Relaxed structures: ScTa2Ga4

The outermost plane of Ga on both faces of a (101) film of ScTa2Ga4 was replaced by Al, Zn or In. The film has 21 atoms in its cell. They relaxed, at the in-plane lattice that an earlier step gave it.

A (101) film of ScTa2Ga4, about 13 Å thick (on the ordered crystal's own axes), relaxed in PBEsol (GPAW):
21
Lattice="5.407 -0.0001 0 -1.388 5.2258 0 0 0 23.9577" pbc="T T F"
Ga 1.588 0.459 6.496
Ga 3.983 3.573 6.496
Ta 4.222 0.911 6.681
Sc 1.4 3.081 7.66
Ta -1.329 5.181 8.832
Ga 2.77 0.343 8.973
Ga 4.399 2.46 8.973
Ga 1.182 1.59 10.719
Ga 2.786 3.676 10.719
Ta 0.076 4.1 10.929
Sc 4.164 0.956 11.979
Ta 1.457 3.038 13.029
Ga 1.739 0.323 13.239
Ga 4.153 3.462 13.239
Ga 0.15 1.569 14.984
Ga 2.541 4.678 14.984
Ta 2.862 1.957 15.126
Sc 0.132 4.057 16.298
Ta 4.105 1.001 17.276
Ga 1.332 1.454 17.461
Ga 2.956 3.565 17.461

A (101) film of ScTa2Ga4, about 13 Å thick (on the ordered crystal's own axes), with Al for the outermost Ga, relaxed in PBEsol (GPAW):
21
Lattice="5.407 -0.0001 0 -1.388 5.2258 0 0 0 23.9663" pbc="T T F"
Al 1.564 0.475 6.459
Al 3.961 3.593 6.459
Ta 4.232 0.904 6.691
Sc 1.383 3.095 7.708
Ta -1.333 5.184 8.836
Ga 2.757 0.363 8.961
Ga 4.376 2.468 8.961
Ga 1.184 1.589 10.727
Ga 2.787 3.674 10.727
Ta 0.081 4.096 10.925
Sc 4.164 0.956 11.983
Ta 1.451 3.042 13.042
Ga 1.737 0.323 13.239
Ga 4.153 3.464 13.239
Ga 0.164 1.549 15.006
Ga 2.564 4.67 15.006
Ta 2.865 1.954 15.13
Sc 0.15 4.043 16.259
Ta 4.095 1.009 17.275
Al 1.357 1.437 17.507
Al 2.978 3.545 17.507

A (101) film of ScTa2Ga4, about 13 Å thick (on the ordered crystal's own axes), with Zn for the outermost Ga, relaxed in PBEsol (GPAW):
21
Lattice="5.407 -0.0001 0 -1.388 5.2258 0 0 0 23.9663" pbc="T T F"
Zn 1.609 0.392 6.567
Zn 4.053 3.57 6.567
Ta 4.24 0.897 6.764
Sc 1.451 3.042 7.744
Ta -1.293 5.153 8.842
Ga 2.803 0.335 9.005
Ga 4.415 2.431 9.005
Ga 1.188 1.591 10.712
Ga 2.786 3.669 10.712
Ta 0.087 4.092 10.935
Sc 4.164 0.956 11.983
Ta 1.446 3.046 13.032
Ga 1.733 0.321 13.254
Ga 4.153 3.469 13.254
Ga 0.118 1.578 14.961
Ga 2.524 4.707 14.961
Ta 2.826 1.985 15.124
Sc 0.081 4.096 16.223
Ta 4.087 1.015 17.203
Zn 1.311 1.52 17.399
Zn 2.886 3.568 17.399

A (101) film of ScTa2Ga4, about 13 Å thick (on the ordered crystal's own axes), with In for the outermost Ga, relaxed in PBEsol (GPAW):
21
Lattice="5.407 -0.0001 0 -1.388 5.2258 0 0 0 23.9663" pbc="T T F"
In 1.569 0.563 6.136
In 3.877 3.565 6.136
Ta 4.227 0.907 6.74
Sc 1.366 3.108 7.74
Ta -1.311 5.167 8.839
Ga 2.785 0.356 9.001
Ga 4.39 2.443 9.001
Ga 1.183 1.591 10.72
Ga 2.785 3.674 10.72
Ta 0.077 4.099 10.927
Sc 4.164 0.956 11.983
Ta 1.456 3.039 13.039
Ga 1.737 0.321 13.246
Ga 4.154 3.464 13.246
Ga 0.136 1.557 14.965
Ga 2.549 4.695 14.965
Ta 2.844 1.971 15.127
Sc 0.167 4.03 16.227
Ta 4.1 1.005 17.227
In 1.351 1.349 17.83
In 3.062 3.573 17.83
